Relaxed structures from a DFT study of the reaction Cu(hfac)2* → Cu(CF3C(O)CC(CF3)O)(hfac)* + H* on Al-terminated θ-CuAl2(001) precovered with 0.5 hfac per nm²

They can include metastable forms and reference structures, such as a clean host or a free molecule. Learned potentials proposed many of the starting structures, and made any amorphous part.

A slab (Al80C5Cu30F6HO2), relaxed in rev-vdW-DF2 with the first 60 atoms held:
124
Lattice="13.5152 0 0 0 13.5152 0 0 0 25" pbc="T T F"
Al 2.275 0.068 6
Al 5.474 0.428 6
Al 13.447 2.275 6
Al 3.131 2.635 6
Al 7.681 2.771 6
Al 10.88 3.131 6
Al 5.338 4.978 6
Al 8.537 5.338 6
Al 13.087 5.474 6
Al 2.771 5.834 6
Al 10.744 7.681 6
Al 0.428 8.041 6
Al 4.978 8.177 6
Al 8.177 8.537 6
Al 2.635 10.384 6
Al 5.834 10.744 6
Al 10.384 10.88 6
Al 0.068 11.24 6
Al 8.041 13.087 6
Al 11.24 13.447 6
Cu 0 0 7.218
Cu 9.461 1.352 7.218
Cu 5.406 2.703 7.218
Cu 1.352 4.055 7.218
Cu 10.812 5.406 7.218
Cu 6.758 6.758 7.218
Cu 2.703 8.109 7.218
Cu 12.164 9.461 7.218
Cu 8.109 10.812 7.218
Cu 4.055 12.164 7.218
Al 3.987 0.924 8.435
Al 7.186 1.284 8.435
Al 11.736 1.419 8.435
Al 1.419 1.779 8.435
Al 9.393 3.627 8.435
Al 12.591 3.987 8.435
Al 3.627 4.122 8.435
Al 6.826 4.482 8.435
Al 1.284 6.33 8.435
Al 4.482 6.69 8.435
Al 9.033 6.826 8.435
Al 12.232 7.186 8.435
Al 6.69 9.033 8.435
Al 9.889 9.393 8.435
Al 0.924 9.529 8.435
Al 4.122 9.889 8.435
Al 12.096 11.736 8.435
Al 1.779 12.096 8.435
Al 6.33 12.232 8.435
Al 9.529 12.591 8.435
Cu 0 0 9.653
Cu 9.461 1.352 9.653
Cu 5.406 2.703 9.653
Cu 1.352 4.055 9.653
Cu 10.812 5.406 9.653
Cu 6.758 6.758 9.653
Cu 2.703 8.109 9.653
Cu 12.164 9.461 9.653
Cu 8.109 10.812 9.653
Cu 4.055 12.164 9.653
Al 2.275 0.096 10.794
Al 5.459 0.434 10.838
Al 3.109 2.616 10.796
Al 7.689 2.787 10.813
Al 10.93 3.1 10.809
Al 5.323 4.976 10.81
Al 8.54 5.325 10.828
Al 13.102 5.525 10.783
Al 2.792 5.818 10.802
Al 10.74 7.697 10.824
Al 0.427 8.06 10.817
Al 4.98 8.184 10.816
Al 8.202 8.522 10.81
Al 2.606 10.406 10.802
Al 5.805 10.726 10.799
Al 10.392 10.921 10.767
Al 0.071 11.264 10.841
Al 8 13.108 10.773
Al 13.459 2.261 10.884
Al 11.256 13.457 10.858
Cu 0.018 0.04 12.099
Cu 5.394 2.69 12.121
Cu 1.322 4.053 12.112
Cu 6.762 6.752 12.129
Cu 2.717 8.114 12.12
Cu 12.179 9.514 12.148
Cu 8.054 10.774 12.083
Cu 4.045 12.189 12.123
Cu 9.499 1.36 12.163
Cu 10.821 5.397 12.156
Al 12.538 3.888 13.001
Al 1.242 6.364 13.044
Al 9.447 12.512 13.006
Al 3.811 0.982 13.057
Al 7.174 1.242 13.082
Al 9.295 3.652 13.071
Al 3.599 4.106 13.099
Al 6.818 4.472 13.108
Al 4.455 6.592 13.066
Al 9.07 6.947 13.07
Al 12.286 7.204 13.087
Al 6.606 9.035 13.071
Al 9.898 9.457 13.112
Al 0.977 9.617 13.085
Al 4.133 9.909 13.086
Al 1.773 12.129 13.104
Al 6.337 12.277 13.069
Al 12.019 11.794 13.168
Al 11.618 1.075 13.378
Al 1.361 1.857 13.36
O 12.33 2.52 14.346
O 11.85 13.271 14.721
C 0.1 2.204 15.032
F 0.156 4.58 15.358
C 12.787 13.422 15.701
C 0.069 0.977 15.855
F 12.851 11.067 15.944
C 0.389 3.37 15.963
F 1.681 3.362 16.371
C 12.814 12.251 16.644
H 0.787 0.95 16.677
F 13.136 3.38 17.085
F 11.695 12.194 17.409
F 0.363 12.262 17.47
